Relaxed structures from a DFT study of AlMe2Cl adsorbed on chlorinated monoclinic HfO2(-111), with 2.3 terminal Cl and 6.9 bridging Cl per nm²

They can include metastable forms and reference structures, such as a clean host or a free molecule. Learned potentials proposed many of the starting structures, and made any amorphous part.

A slab (AlC2Cl25H6Hf36O60), relaxed in r2SCAN+rVV10 with the first 42 atoms held:
130
Lattice="11.8704 0 0 -4.9449 11.0328 0 0 0 32" pbc="T T F"
Cl 4.511 2.11 5
Cl -1.092 5.788 5.001
Cl 5.171 9.465 5
Cl -0.351 2.509 5.469
Cl 5.913 6.187 5.468
Cl 0.31 9.863 5.469
Cl 7.944 3.608 5.684
Cl 2.34 7.286 5.684
Cl -3.265 10.963 5.684
Cl 7.888 0.628 5.99
Cl 2.283 4.305 5.99
Cl -3.322 7.982 5.99
O 10.39 0.469 7.192
Hf 9.594 2.335 7.177
O 4.785 4.146 7.191
Hf 3.989 6.012 7.177
O -0.821 7.824 7.192
Hf -1.616 9.69 7.177
Hf 3.752 2.41 7.281
Hf -1.853 6.087 7.281
Hf 4.412 9.765 7.281
O 4.139 0.48 7.472
O -1.466 4.158 7.473
O 4.799 7.835 7.473
Hf 6.124 0.074 7.667
Hf 0.519 3.752 7.667
Hf 6.784 7.429 7.666
O 1.78 2.051 7.759
O 8.045 5.729 7.76
O 2.44 9.406 7.759
Hf 0.452 0.42 7.875
Hf 6.717 4.098 7.874
Hf 1.112 7.775 7.874
O 5.896 2.092 8.122
O 0.29 5.77 8.122
O 6.556 9.447 8.122
O -0.585 2.196 8.509
O 5.681 5.873 8.509
O 0.076 9.551 8.509
O 8.383 2.891 8.671
O 2.777 6.569 8.671
O -2.828 10.246 8.671
O 3.763 2.92 9.389
O -1.847 6.601 9.387
O 4.419 10.275 9.386
O 6.624 0.19 9.747
O 1.02 3.868 9.745
O 7.281 7.544 9.748
O 0.229 0.29 9.985
O 6.493 3.966 9.986
O 0.89 7.646 9.986
Hf 5.447 2.026 10.273
Hf -0.172 5.715 10.284
Hf 6.1 9.386 10.282
O -1.412 4.087 10.448
O 4.194 0.412 10.45
O 4.85 7.762 10.453
Hf -0.275 2.313 10.623
Hf 5.991 5.992 10.624
Hf 0.385 9.673 10.631
Hf 8.528 3.481 10.666
Hf 2.921 7.155 10.669
Hf -2.682 10.833 10.669
O 9.672 1.692 10.828
O 4.065 5.362 10.837
O -1.537 9.049 10.828
Hf 8.432 0.059 10.981
Hf 2.81 3.739 10.97
Hf -2.782 7.42 10.982
O 1.756 1.82 11.293
O 8.019 5.502 11.294
O 2.412 9.173 11.301
O 7.24 1.909 11.51
O 1.629 5.584 11.515
O -3.969 9.267 11.51
O 4.497 2.834 11.885
O -1.11 6.524 11.882
O 5.156 10.197 11.878
O -0.114 2.909 12.64
O 6.133 6.574 12.647
O 8.853 3.593 12.745
O 0.529 10.267 12.654
O 3.242 7.248 12.754
O -2.359 10.95 12.752
O 7.978 0.004 13.143
O 2.381 3.675 13.134
O -3.237 7.358 13.146
Hf 1.546 1.67 13.416
Hf 7.818 5.361 13.413
Hf 2.203 9.035 13.419
O 0.202 0.059 13.492
O 6.477 3.745 13.471
O 0.869 7.413 13.51
Hf 7.743 2.025 13.563
Hf 2.123 5.699 13.568
Hf -3.478 9.382 13.575
O 9.726 1.625 13.796
O -1.489 8.981 13.803
Hf 4.514 3.351 13.922
O 4.104 5.283 13.863
Hf -1.103 7.052 13.998
Hf 5.159 10.724 13.99
Hf -1.348 3.446 14.134
O -2.136 5.31 14.115
Hf 4.909 7.118 14.145
O 4.124 8.982 14.101
O 3.455 1.634 14.153
Hf -0.695 10.798 14.171
Cl 5.984 1.519 15.24
Cl 0.388 5.143 15.269
Cl 6.633 8.807 15.256
Cl 0.311 2.166 15.606
Cl 6.572 5.827 15.611
Cl 0.998 9.556 15.605
Cl 8.595 3.262 15.797
Cl 2.975 6.96 15.813
Cl -2.685 10.589 15.768
Cl 3.696 3.7 16.305
Cl -1.807 7.353 16.287
Cl 4.441 11.025 16.275
Cl 4.497 0.652 18.072
H 6.664 3.438 18.064
Al 4.232 2.757 18.516
C 5.915 3.689 18.821
H 5.788 4.776 18.81
H 1.701 2.665 18.859
C 2.532 3.159 19.371
H 2.322 4.232 19.387
H 6.347 3.424 19.79
H 2.514 2.812 20.409

A slab (AlC2Cl25H6Hf36O60), relaxed in r2SCAN+rVV10 with the first 42 atoms held:
130
Lattice="11.8704 0 0 -4.9449 11.0328 0 0 0 32" pbc="T T F"
Cl 4.511 2.11 5
Cl -1.092 5.788 5.001
Cl 5.171 9.465 5
Cl -0.351 2.509 5.469
Cl 5.913 6.187 5.468
Cl 0.31 9.863 5.469
Cl 7.944 3.608 5.684
Cl 2.34 7.286 5.684
Cl -3.265 10.963 5.684
Cl 7.888 0.628 5.99
Cl 2.283 4.305 5.99
Cl -3.322 7.982 5.99
O 10.39 0.469 7.192
Hf 9.594 2.335 7.177
O 4.785 4.146 7.191
Hf 3.989 6.012 7.177
O -0.821 7.824 7.192
Hf -1.616 9.69 7.177
Hf 3.752 2.41 7.281
Hf -1.853 6.087 7.281
Hf 4.412 9.765 7.281
O 4.139 0.48 7.472
O -1.466 4.158 7.473
O 4.799 7.835 7.473
Hf 6.124 0.074 7.667
Hf 0.519 3.752 7.667
Hf 6.784 7.429 7.666
O 1.78 2.051 7.759
O 8.045 5.729 7.76
O 2.44 9.406 7.759
Hf 0.452 0.42 7.875
Hf 6.717 4.098 7.874
Hf 1.112 7.775 7.874
O 5.896 2.092 8.122
O 0.29 5.77 8.122
O 6.556 9.447 8.122
O -0.585 2.196 8.509
O 5.681 5.873 8.509
O 0.076 9.551 8.509
O 8.383 2.891 8.671
O 2.777 6.569 8.671
O -2.828 10.246 8.671
O 3.763 2.92 9.389
O -1.847 6.602 9.387
O 4.419 10.275 9.386
O 6.625 0.19 9.746
O 1.021 3.868 9.745
O 7.281 7.544 9.748
O 0.229 0.29 9.985
O 6.493 3.966 9.985
O 0.89 7.646 9.986
Hf 5.447 2.026 10.273
Hf -0.171 5.715 10.284
Hf 6.1 9.386 10.282
O 4.195 0.412 10.449
O -1.411 4.087 10.447
O 4.85 7.762 10.452
Hf -0.274 2.313 10.624
Hf 5.991 5.992 10.625
Hf 0.386 9.673 10.631
Hf 8.529 3.481 10.666
Hf 2.922 7.155 10.669
Hf -2.682 10.834 10.669
O 9.672 1.692 10.828
O 4.065 5.362 10.837
O -1.536 9.049 10.829
Hf 8.433 0.059 10.98
Hf 2.81 3.739 10.97
Hf -2.782 7.421 10.982
O 1.757 1.821 11.293
O 8.019 5.502 11.294
O 2.413 9.173 11.301
O 7.241 1.91 11.509
O 1.629 5.584 11.515
O -3.969 9.267 11.509
O 4.498 2.834 11.885
O -1.109 6.524 11.882
O 5.156 10.197 11.877
O -0.114 2.909 12.64
O 6.133 6.574 12.647
O 8.855 3.593 12.744
O 0.529 10.267 12.654
O 3.244 7.248 12.754
O -2.358 10.951 12.752
O 7.979 0.005 13.143
O 2.382 3.675 13.134
O -3.237 7.359 13.145
Hf 1.546 1.671 13.417
Hf 7.82 5.361 13.412
Hf 2.204 9.035 13.419
O 0.202 0.06 13.49
O 6.479 3.746 13.47
O 0.87 7.413 13.508
Hf 7.745 2.025 13.562
Hf 2.125 5.699 13.568
Hf -3.477 9.382 13.574
O 9.727 1.625 13.796
O -1.489 8.981 13.803
Hf 4.516 3.351 13.922
O 4.105 5.282 13.864
Hf -1.103 7.053 13.998
Hf 5.159 10.724 13.99
Hf -1.347 3.447 14.134
O -2.134 5.311 14.114
Hf 4.91 7.118 14.145
O 4.124 8.982 14.1
O 3.456 1.635 14.155
Hf -0.695 10.798 14.172
Cl 5.987 1.517 15.238
Cl 0.389 5.142 15.268
Cl 6.633 8.807 15.256
Cl 0.312 2.166 15.606
Cl 6.577 5.828 15.61
Cl 1 9.555 15.604
Cl 8.595 3.262 15.796
Cl 2.975 6.96 15.813
Cl -2.687 10.589 15.767
Cl 3.708 3.701 16.308
Cl -1.8 7.353 16.288
Cl 4.44 11.025 16.275
H 6.698 3.402 18.045
Cl 4.494 0.644 18.062
Al 4.259 2.751 18.512
C 5.958 3.655 18.809
H 5.85 4.744 18.816
H 1.73 2.69 18.891
C 2.575 3.178 19.386
H 2.377 4.254 19.395
H 6.393 3.369 19.772
H 2.568 2.841 20.427

A slab (AlC2Cl25H6Hf36O60), relaxed in r2SCAN+rVV10 with the first 42 atoms held:
130
Lattice="11.8704 0 0 -4.9449 11.0328 0 0 0 32" pbc="T T F"
Cl 4.511 2.11 5
Cl -1.092 5.788 5.001
Cl 5.171 9.465 5
Cl -0.351 2.509 5.469
Cl 5.913 6.187 5.468
Cl 0.31 9.863 5.469
Cl 7.944 3.608 5.684
Cl 2.34 7.286 5.684
Cl -3.265 10.963 5.684
Cl 7.888 0.628 5.99
Cl 2.283 4.305 5.99
Cl -3.322 7.982 5.99
O 10.39 0.469 7.192
Hf 9.594 2.335 7.177
O 4.785 4.146 7.191
Hf 3.989 6.012 7.177
O -0.821 7.824 7.192
Hf -1.616 9.69 7.177
Hf 3.752 2.41 7.281
Hf -1.853 6.087 7.281
Hf 4.412 9.765 7.281
O 4.139 0.48 7.472
O -1.466 4.158 7.473
O 4.799 7.835 7.473
Hf 6.124 0.074 7.667
Hf 0.519 3.752 7.667
Hf 6.784 7.429 7.666
O 1.78 2.051 7.759
O 8.045 5.729 7.76
O 2.44 9.406 7.759
Hf 0.452 0.42 7.875
Hf 6.717 4.098 7.874
Hf 1.112 7.775 7.874
O 5.896 2.092 8.122
O 0.29 5.77 8.122
O 6.556 9.447 8.122
O -0.585 2.196 8.509
O 5.681 5.873 8.509
O 0.076 9.551 8.509
O 8.383 2.891 8.671
O 2.777 6.569 8.671
O -2.828 10.246 8.671
O 3.763 2.92 9.389
O -1.848 6.601 9.387
O 4.418 10.275 9.389
O 6.625 0.189 9.746
O 1.019 3.868 9.745
O 7.282 7.545 9.748
O 0.229 0.289 9.985
O 6.494 3.965 9.986
O 0.891 7.646 9.985
Hf 5.447 2.027 10.276
Hf -0.172 5.714 10.284
Hf 6.097 9.388 10.284
O 4.194 0.412 10.452
O -1.413 4.088 10.451
O 4.851 7.762 10.454
Hf -0.275 2.314 10.621
Hf 5.993 5.992 10.625
Hf 0.388 9.67 10.626
Hf 8.526 3.478 10.67
Hf 2.922 7.155 10.669
Hf -2.682 10.832 10.667
O 9.671 1.692 10.822
O 4.066 5.364 10.835
O -1.537 9.048 10.826
Hf 8.431 0.062 10.986
Hf 2.811 3.741 10.97
Hf -2.783 7.42 10.983
O 1.758 1.82 11.29
O 8.019 5.5 11.296
O 2.416 9.172 11.303
O 7.239 1.906 11.518
O 1.629 5.587 11.515
O -3.97 9.265 11.514
O 4.498 2.841 11.884
O -1.108 6.528 11.881
O 5.157 10.202 11.881
O -0.114 2.904 12.636
O 6.133 6.572 12.647
O 0.538 10.265 12.643
O 8.847 3.586 12.747
O -2.364 10.946 12.748
O 3.244 7.249 12.754
O 2.377 3.68 13.131
O -3.239 7.358 13.146
O 7.973 0.001 13.152
Hf 1.543 1.674 13.409
Hf 7.816 5.356 13.417
Hf 2.211 9.032 13.419
O 0.209 0.056 13.502
O 6.475 3.736 13.48
O 0.87 7.417 13.511
Hf 7.741 2.021 13.583
Hf 2.125 5.701 13.57
Hf -3.477 9.378 13.575
O 9.728 1.62 13.782
O -1.489 8.981 13.797
Hf 4.512 3.355 13.928
O 4.106 5.286 13.859
Hf -1.103 7.051 13.995
Hf 5.163 10.724 13.994
O 3.458 1.634 14.124
Hf -1.351 3.445 14.131
O -2.133 5.31 14.101
Hf 4.916 7.115 14.15
O 4.134 8.979 14.098
Hf -0.693 10.801 14.14
Cl 5.96 1.524 15.275
Cl 0.383 5.142 15.265
Cl 6.643 8.818 15.272
Cl 0.306 2.161 15.602
Cl 6.573 5.828 15.607
Cl 0.98 9.559 15.607
Cl 8.599 3.261 15.781
Cl 2.969 6.967 15.808
Cl -2.637 10.604 15.79
Cl 3.615 3.684 16.28
Cl -1.817 7.35 16.28
Cl 4.415 11.031 16.268
H 4.554 0.514 17.8
H 2.924 0.836 18.408
Cl 6.424 3.466 18.39
C 3.983 1.068 18.551
Al 4.335 2.986 18.554
H 3.479 5.305 19.226
H 2.174 4.122 19.333
H 4.271 0.647 19.52
C 3.242 4.278 19.514
H 3.396 4.205 20.594

A slab (AlC2Cl25H6Hf36O60), relaxed in r2SCAN+rVV10 with the first 42 atoms held:
130
Lattice="11.8704 0 0 -4.9449 11.0328 0 0 0 32" pbc="T T F"
Cl 4.511 2.11 5
Cl -1.092 5.788 5.001
Cl 5.171 9.465 5
Cl -0.351 2.509 5.469
Cl 5.913 6.187 5.468
Cl 0.31 9.863 5.469
Cl 7.944 3.608 5.684
Cl 2.34 7.286 5.684
Cl -3.265 10.963 5.684
Cl 7.888 0.628 5.99
Cl 2.283 4.305 5.99
Cl -3.322 7.982 5.99
O 10.39 0.469 7.192
Hf 9.594 2.335 7.177
O 4.785 4.146 7.191
Hf 3.989 6.012 7.177
O -0.821 7.824 7.192
Hf -1.616 9.69 7.177
Hf 3.752 2.41 7.281
Hf -1.853 6.087 7.281
Hf 4.412 9.765 7.281
O 4.139 0.48 7.472
O -1.466 4.158 7.473
O 4.799 7.835 7.473
Hf 6.124 0.074 7.667
Hf 0.519 3.752 7.667
Hf 6.784 7.429 7.666
O 1.78 2.051 7.759
O 8.045 5.729 7.76
O 2.44 9.406 7.759
Hf 0.452 0.42 7.875
Hf 6.717 4.098 7.874
Hf 1.112 7.775 7.874
O 5.896 2.092 8.122
O 0.29 5.77 8.122
O 6.556 9.447 8.122
O -0.585 2.196 8.509
O 5.681 5.873 8.509
O 0.076 9.551 8.509
O 8.383 2.891 8.671
O 2.777 6.569 8.671
O -2.828 10.246 8.671
O 3.761 2.921 9.389
O -1.844 6.599 9.386
O 4.418 10.276 9.389
O 6.624 0.189 9.748
O 1.019 3.868 9.747
O 7.283 7.545 9.747
O 0.23 0.289 9.985
O 6.494 3.966 9.986
O 0.89 7.645 9.985
Hf 5.439 2.032 10.285
Hf -0.166 5.709 10.284
Hf 6.095 9.388 10.283
O -1.415 4.088 10.448
O 4.191 0.408 10.451
O 4.851 7.764 10.452
Hf -0.274 2.316 10.62
Hf 5.993 5.993 10.623
Hf 0.389 9.669 10.62
Hf 8.527 3.477 10.668
Hf 2.922 7.155 10.669
Hf -2.682 10.833 10.666
O 9.672 1.692 10.827
O 4.067 5.369 10.829
O -1.538 9.047 10.835
Hf 8.43 0.062 10.986
Hf 2.825 3.741 10.981
Hf -2.78 7.413 10.979
O 1.756 1.819 11.292
O 8.019 5.497 11.295
O 2.413 9.175 11.299
O 7.238 1.907 11.519
O 1.634 5.587 11.517
O -3.974 9.264 11.514
O 4.495 2.839 11.886
O -1.107 6.522 11.881
O 5.157 10.198 11.885
O -0.123 2.91 12.635
O 6.142 6.581 12.643
O 0.535 10.264 12.642
O 8.841 3.586 12.75
O 3.241 7.264 12.752
O -2.368 10.94 12.756
O 2.372 3.68 13.145
O -3.232 7.356 13.14
O 7.974 0 13.15
Hf 1.545 1.684 13.404
Hf 7.809 5.354 13.415
Hf 2.211 9.031 13.417
O 0.21 0.062 13.51
O 6.47 3.734 13.509
O 0.866 7.417 13.506
Hf 7.732 2.022 13.576
Hf 2.127 5.702 13.574
Hf -3.49 9.375 13.557
O 9.718 1.623 13.802
O 4.112 5.299 13.813
O -1.508 8.987 13.837
Hf 4.497 3.368 13.995
Hf -1.108 7.05 13.995
Hf 5.161 10.725 14
O 3.458 1.624 14.121
Hf -1.354 3.445 14.132
O -2.141 5.308 14.107
Hf 4.914 7.121 14.143
O 4.124 8.984 14.12
Hf -0.686 10.798 14.131
Cl 5.982 1.469 15.271
Cl 0.379 5.145 15.262
Cl 6.651 8.824 15.255
Cl 0.315 2.174 15.594
Cl 6.584 5.85 15.608
Cl 0.973 9.526 15.607
Cl 8.592 3.26 15.807
Cl 2.98 6.938 15.808
Cl -2.621 10.631 15.848
Cl 3.772 3.659 16.289
Cl -1.813 7.329 16.285
Cl 4.462 11.028 16.291
H 0.149 1.173 18.445
H 1.742 1.952 18.364
H -0.734 9.194 18.362
H -0.441 10.938 18.489
Cl 7.604 8.789 18.627
Al -2.941 10.453 18.663
C 1.165 1.159 18.847
C -1.042 10.108 18.872
H 1.091 1.424 19.908
H -0.778 9.992 19.928

A slab (AlC2Cl25H6Hf36O60), relaxed in r2SCAN+rVV10 with the first 42 atoms held:
130
Lattice="11.8704 0 0 -4.9449 11.0328 0 0 0 32" pbc="T T F"
Cl 4.511 2.11 5
Cl -1.092 5.788 5.001
Cl 5.171 9.465 5
Cl -0.351 2.509 5.469
Cl 5.913 6.187 5.468
Cl 0.31 9.863 5.469
Cl 7.944 3.608 5.684
Cl 2.34 7.286 5.684
Cl -3.265 10.963 5.684
Cl 7.888 0.628 5.99
Cl 2.283 4.305 5.99
Cl -3.322 7.982 5.99
O 10.39 0.469 7.192
Hf 9.594 2.335 7.177
O 4.785 4.146 7.191
Hf 3.989 6.012 7.177
O -0.821 7.824 7.192
Hf -1.616 9.69 7.177
Hf 3.752 2.41 7.281
Hf -1.853 6.087 7.281
Hf 4.412 9.765 7.281
O 4.139 0.48 7.472
O -1.466 4.158 7.473
O 4.799 7.835 7.473
Hf 6.124 0.074 7.667
Hf 0.519 3.752 7.667
Hf 6.784 7.429 7.666
O 1.78 2.051 7.759
O 8.045 5.729 7.76
O 2.44 9.406 7.759
Hf 0.452 0.42 7.875
Hf 6.717 4.098 7.874
Hf 1.112 7.775 7.874
O 5.896 2.092 8.122
O 0.29 5.77 8.122
O 6.556 9.447 8.122
O -0.585 2.196 8.509
O 5.681 5.873 8.509
O 0.076 9.551 8.509
O 8.383 2.891 8.671
O 2.777 6.569 8.671
O -2.828 10.246 8.671
O 3.765 2.904 9.39
O -1.852 6.611 9.382
O 4.424 10.275 9.4
O 6.63 0.198 9.749
O 1.008 3.858 9.737
O 7.294 7.552 9.761
O 0.231 0.293 9.986
O 6.5 3.963 9.989
O 0.868 7.656 9.982
Hf 5.456 2.027 10.26
Hf -0.172 5.716 10.281
Hf 6.101 9.381 10.285
O -1.418 4.082 10.448
O 4.874 7.755 10.433
O 4.2 0.417 10.461
Hf -0.279 2.311 10.623
Hf 0.393 9.675 10.641
Hf 8.529 3.467 10.663
Hf 5.966 5.999 10.662
Hf 2.905 7.164 10.651
Hf -2.677 10.843 10.666
O 9.671 1.684 10.844
O 4.065 5.339 10.812
O -1.538 9.058 10.842
Hf 2.787 3.766 10.948
Hf 8.427 0.041 11.001
Hf -2.783 7.434 10.97
O 1.756 1.825 11.29
O 8.013 5.498 11.304
O 2.416 9.179 11.293
O 1.634 5.597 11.45
O 7.235 1.909 11.535
O -3.964 9.296 11.528
O 4.533 2.856 11.888
O -1.151 6.5 11.878
O 5.161 10.165 11.908
O 3.37 7.213 12.625
O -0.104 2.925 12.65
O 6.023 6.373 12.746
O 0.532 10.278 12.662
O 8.841 3.587 12.756
O -2.341 10.996 12.777
O 2.441 3.705 13.079
O -3.276 7.357 13.137
O 8.007 0.001 13.161
Hf 1.56 1.709 13.406
Hf 7.792 5.355 13.364
O 0.808 7.418 13.383
Hf 2.217 8.956 13.435
O 0.217 0.093 13.55
Hf 7.76 2.007 13.58
O 6.478 3.733 13.604
Hf 2.09 5.812 13.565
Hf -3.487 9.398 13.58
O 9.75 1.628 13.826
O -1.509 8.985 13.795
Hf 4.478 3.358 13.851
Hf -1.129 7.049 13.974
Hf 5.153 10.707 14.004
Hf -1.339 3.456 14.148
O -2.14 5.299 14.135
O 4.052 9.006 14.247
Hf -0.69 10.792 14.154
O 3.445 1.685 14.273
O 3.961 5.208 14.337
Hf 4.679 7.101 14.274
Cl 6.633 8.745 15.203
Cl 6.01 1.394 15.253
Cl 0.475 5.347 15.377
Cl 0.406 2.306 15.613
Cl 0.949 9.394 15.624
Cl -2.64 10.591 15.828
Cl 8.642 3.201 15.853
Cl 6.709 5.789 15.856
Cl -1.967 7.354 16.25
Cl 9.571 0.018 16.342
Cl 4.13 3.524 16.764
Cl 3.919 7.11 16.859
Al 5.083 5.353 17.362
H 1.036 7.105 18.006
H 1.752 4.677 18.134
H -0.313 6.097 18.505
C 0.678 6.446 18.799
C 1.629 5.281 19.035
Cl 5.9 5.309 19.262
H 2.618 5.629 19.348
H 0.561 7.05 19.7
H 1.263 4.617 19.82
